Relaxed surfaces of Y2Co2O7 (Fd-3m)

Miller indices refer to the conventional cell with roughly a = 9.9 Å. A slab's termination, or an adsorbate's site, needn't be the most stable one. Unless it was free, the lattice is the bulk crystal's, which may come from another functional.

A (111) slab (8 Co, 28 O and 8 Y atoms), relaxed in r2SCAN with the first 18 atoms held:
44
Lattice="6.931 0 0 -3.4655 6.0293 0 0 0 25.2203" pbc="T T F"
O -1.387 2.833 11.02
O 1.387 2.833 11.02
O 0 0.369 11.055
Co 1.733 1.003 11.469
Co 5.198 1.003 11.469
Co 0 4.018 11.469
Y 3.466 4.018 11.469
O 3.466 1.637 11.883
O -1.387 5.203 11.918
O 1.387 5.203 11.918
O 1.409 1.192 13.302
O 5.522 1.192 13.302
O 0 3.603 13.337
O 3.466 4.011 13.594
Co 0 2.006 14.295
Y 3.466 2.006 14.295
Y -1.733 5.021 14.295
Y 1.733 5.021 14.295
O 3.466 1.617 7.791
O 0 2.004 7.813
O -1.378 5.231 7.815
O 1.378 5.231 7.815
Co 3.466 0.023 8.616
Y 0 0.066 8.689
Y -1.684 2.976 8.675
Y 1.684 2.976 8.675
O 3.466 4.028 9.315
O 2.05 0.83 9.683
O 4.881 0.83 9.683
O 0 4.395 9.691
O 0 0.371 15.22
O -1.429 2.833 15.222
O 1.429 2.833 15.222
O 0 6.028 15.218
O 3.466 2.384 16.908
O -2.048 4.848 16.961
O 2.048 4.848 16.961
Co 0 0.067 17.115
Co -1.661 2.967 17.106
Co 1.661 2.967 17.106
Y 3.466 0.026 17.329
O 1.369 1.224 17.622
O 5.562 1.224 17.622
O 0 3.592 17.569

A (110) slab (12 Co, 42 O and 12 Y atoms), relaxed in r2SCAN with the first 22 atoms held:
66
Lattice="6.9543 0 0 0.0341 9.8065 0 0 0 24.322" pbc="T T F"
Y 0 0 11.132
Y 3.477 0 11.132
O 1.738 1.221 11.134
O 5.224 1.698 11.113
O 1.735 4.144 11.146
Co 0.017 4.903 11.132
Co 3.494 4.903 11.132
O 5.253 5.662 11.117
O 1.765 8.109 11.15
O 5.25 8.586 11.129
O 3.819 3.695 12.522
O 6.611 3.658 12.539
O 0.353 6.109 12.532
O 3.18 6.15 12.518
Y 1.75 2.455 12.863
Co 5.227 2.455 12.863
Co 1.767 7.359 12.863
Y 5.244 7.359 12.863
O 6.635 1.216 13.205
O 3.843 1.253 13.188
O 0.354 8.567 13.209
O 3.181 8.608 13.195
O 1.735 0.424 7.417
O 5.233 9.383 7.402
O 1.766 3.657 7.514
O 5.247 6.104 7.533
O 5.233 3.215 7.789
O 1.784 6.503 7.75
Co 3.492 9.801 7.77
Co 6.973 9.796 7.777
Y 3.467 4.943 7.866
Y 0.102 4.991 7.851
O 3.787 1.282 9.105
O 6.645 1.312 9.074
O 0.318 8.521 9.107
O 3.201 8.487 9.098
Y 1.737 2.43 9.263
Y 5.252 7.382 9.272
Co 5.217 2.523 9.368
Co 1.777 7.283 9.432
O 6.672 3.706 9.743
O 3.766 3.671 9.763
O 3.21 6.12 9.786
O 0.341 6.155 9.782
O 5.277 3.327 14.532
O 1.807 6.511 14.5
Co 3.463 0.046 14.58
O 1.716 0.763 14.55
O 5.217 9.051 14.57
Co 6.958 9.772 14.587
O 1.815 3.578 14.775
Y 3.515 4.966 14.817
O 5.288 6.25 14.77
Y 0.087 4.96 14.856
O 3.835 1.223 15.899
O 6.514 1.213 15.942
O 0.363 8.669 15.961
O 3.083 8.673 16.003
Co 5.262 2.515 16.117
Co 1.793 7.377 16.189
Y 1.642 2.112 16.292
Y 5.131 7.69 16.329
O 6.718 3.511 16.633
O 3.956 3.46 16.705
O 3.274 6.336 16.654
O 0.443 6.401 16.71

A (331) slab (20 Co, 70 O and 20 Y atoms, net moment 2 μB), relaxed in r2SCAN with the first 43 atoms held:
110
Lattice="6.9543 0 0 -3.4198 15.1192 0 0 0 26.998" pbc="T T F"
Co 0.017 4.773 11.426
Co 3.494 4.773 11.426
Co -1.693 12.332 11.426
Y 1.784 12.332 11.426
O 1.735 4.038 11.614
O -0.285 11.204 12.043
O 3.877 11.236 12.018
O 5.224 1.649 12.143
O 1.738 1.189 12.273
Y 0 0 12.549
Y 3.477 0 12.549
O 0.353 6.268 12.513
O 3.18 6.304 12.49
Y -1.71 7.56 12.549
Co 1.767 7.56 12.549
O 0.354 8.815 12.609
O 3.181 8.851 12.586
O 1.796 13.93 12.826
O -1.689 13.471 12.956
O -0.343 3.883 13.081
O 3.819 3.915 13.056
O 1.799 11.082 13.485
Y 1.75 2.787 13.673
Co 5.227 2.787 13.673
Co 0.04 10.346 13.673
Co 3.517 10.346 13.673
O -1.719 9.611 13.86
O -0.319 1.658 14.289
O 3.843 1.691 14.264
O 1.77 7.222 14.389
O 5.239 6.762 14.519
O -0.274 11.878 14.736
Y 0.023 5.573 14.796
Y 3.5 5.573 14.796
O 3.854 11.841 14.759
Co -1.687 13.133 14.796
Y 1.791 13.133 14.796
O -0.273 14.425 14.832
O -3.099 14.388 14.855
O 1.762 4.385 15.072
O 5.231 3.925 15.202
O 0.365 9.488 15.302
O 3.157 9.456 15.327
O 5.249 5.241 7.624
O 1.736 5.662 7.792
O 1.771 2.812 8.207
Y 0.024 4.084 8.204
Y 3.49 4.141 8.213
O 5.21 2.504 8.505
O 0.343 7.916 8.677
O 3.117 7.885 8.688
O -1.683 14.654 8.833
O 1.787 13.999 8.935
Y 5.35 6.787 9.118
Co 1.787 6.852 9.163
Co 0.053 14.392 9.269
Co 3.514 14.423 9.334
O 0.361 5.667 9.823
O 3.224 5.689 9.834
O 1.782 10.83 9.915
O -1.682 11.21 9.979
O 6.662 0.87 10.188
Y 1.772 2.044 10.195
Co 5.2 2.112 10.25
O 3.783 0.838 10.262
Y 0.089 9.596 10.308
Y 3.508 9.665 10.336
O -0.295 3.299 10.367
O 3.771 3.305 10.369
O -1.716 8.388 10.566
O 1.774 7.922 10.769
O 3.781 13.436 10.843
O -0.235 13.435 10.866
O 5.261 5.503 11.226
O 1.731 1.571 15.736
Co -0.013 0.792 15.94
Co 3.452 0.824 15.895
Co 1.761 8.409 15.874
Y -1.634 8.459 15.876
O 5.189 0.064 16.081
O 0.369 7.305 16.423
O 3.219 7.26 16.47
O -1.611 12.647 16.578
O 3.847 2.307 16.94
Co 5.236 3.508 16.891
O 1.79 12.45 16.91
O -0.39 2.343 16.955
Y 3.555 11.2 17.028
Y 1.759 3.449 17.082
O -0.282 4.762 17.148
O 3.788 4.715 17.19
O 1.788 9.516 17.392
Y 0.078 11.192 17.524
O -3.096 15.109 17.519
O -0.377 15.092 17.526
O -1.735 9.871 17.573
Co 0.127 6.332 18.049
Co 3.435 6.361 17.972
O 5.263 6.99 17.988
Co -1.676 13.884 18.022
Y 1.669 14.225 18.087
O 1.77 5.586 18.176
O 3.948 12.989 18.691
O -0.161 13.021 18.795
O 3.157 7.574 19.205
O 0.393 7.547 19.309
Co 1.77 8.929 19.253
Y -1.706 8.731 19.36
O 0.303 9.973 19.508
O 3.13 9.899 19.695

A (211) slab (24 Co, 84 O and 24 Y atoms, net moment 2 μB), relaxed in r2SCAN with the first 70 atoms held:
132
Lattice="6.9543 0 0 -0.0589 16.9901 0 0 0 30.0886" pbc="T T F"
O 0.319 0.999 11.99
O 3.146 0.987 12.031
O 0.272 13.728 12.026
O 3.064 13.736 11.986
O 5.219 2.411 12.444
O 5.184 6.635 12.421
Co 1.733 0.005 12.816
Y 5.21 0.005 12.816
O 1.715 6.376 12.822
Y 1.704 8.5 12.816
Co 5.181 8.5 12.816
O 1.692 10.625 12.81
O 5.177 10.366 13.212
O 5.143 14.59 13.189
O 0.343 3.265 13.647
O 3.135 3.273 13.607
O 0.261 16.014 13.601
O 3.088 16.002 13.643
Y 3.454 5.667 13.816
Y 6.931 5.667 13.816
Co 3.424 14.162 13.816
Co 6.902 14.162 13.816
O 3.773 8.061 14.025
O 6.565 8.069 13.985
O 3.761 12.322 13.989
O 6.587 12.31 14.03
O 1.731 0.968 14.42
O 1.706 13.734 14.443
O 5.216 0.709 14.821
Co 1.727 2.833 14.815
Y 5.204 2.833 14.815
O 5.192 4.958 14.809
Y 1.698 11.328 14.815
Co 5.175 11.328 14.815
O 1.723 4.699 15.211
O 1.689 8.923 15.188
O 3.762 10.347 15.6
O 6.589 10.335 15.642
O 3.784 14.588 15.646
O 6.577 14.596 15.606
Y 0 0 15.815
Y 3.477 0 15.815
Co -0.029 8.495 15.815
Co 3.448 8.495 15.815
O 0.319 2.394 16.024
O 3.111 2.402 15.984
O 3.134 6.643 16.029
O 0.307 6.655 15.988
O 5.207 8.067 16.442
O 5.172 12.291 16.419
Co 1.721 5.662 16.814
Y 5.198 5.662 16.814
O 1.703 12.032 16.82
Y 1.691 14.157 16.814
Co 5.168 14.157 16.814
O 1.68 16.281 16.808
O 5.189 3.256 17.187
O 5.165 16.022 17.21
O 0.308 4.68 17.599
O 3.135 4.668 17.641
O 0.331 8.921 17.645
O 3.123 8.929 17.605
Co -0.006 2.828 17.814
Co 3.471 2.828 17.814
Y -0.036 11.323 17.814
Y 3.442 11.323 17.814
O 3.807 0.988 17.987
O 6.634 0.976 18.028
O 3.76 13.718 18.023
O 6.553 13.725 17.983
O 3.818 3.096 7.763
O 5.278 0.967 8.564
O 1.771 0.733 8.669
Y 1.967 2.725 8.87
Co 5.046 2.698 8.924
O 5.108 4.564 9.292
O 0.386 14.637 9.715
O 3.159 14.629 9.66
Y 3.366 16.849 9.81
Y 0.053 0.099 9.857
O 6.702 2.547 9.908
O 3.728 2.267 10.145
O 6.731 6.42 10.127
O 1.696 12.305 10.518
Co 5.384 5.527 10.734
O 5.176 11.98 10.677
Co 1.673 14.14 10.766
Y 5.045 14.093 10.831
O 5.202 16.265 10.787
Y 1.581 5.429 10.914
O 1.747 3.275 11.116
O 1.693 16.06 11.217
O 3.769 4.759 11.493
O 3.659 8.927 11.71
O 6.496 8.95 11.728
Co 0.009 2.804 11.789
Co 3.483 2.854 11.827
O 6.677 4.594 11.795
Y 3.47 11.296 11.751
Y 6.889 11.45 11.809
O 1.722 6.65 18.429
O 1.849 2.413 18.464
Co 1.711 8.544 18.755
Co 5.16 16.923 18.76
Y 1.746 0.141 18.867
Y 5.286 8.482 18.871
O 5.195 6.279 19.011
O 5.19 10.711 18.989
O 1.67 10.399 19.138
O 6.467 3.177 19.4
O 1.697 14.796 19.399
O 3.803 16.076 19.605
O 6.548 16.074 19.596
Y 0.183 5.376 19.691
Co 3.526 14.299 19.772
Co 6.851 14.304 19.767
O 3.15 8.272 19.893
O 0.33 7.989 20.032
Y 3.266 6.038 20.094
O 0.311 12.512 20.107
O 3.159 12.491 20.156
O 5.197 13.919 20.495
Co 1.732 11.507 20.832
O 1.768 4.923 20.886
Y 5.197 11.535 20.969
O 5.334 9.226 21.277
Co 0.161 8.974 21.563
Co 3.377 8.747 21.723
O 3.132 10.537 21.661
O 0.354 10.768 21.796
O 3.83 7.171 22.058
O 1.581 8.505 22.311
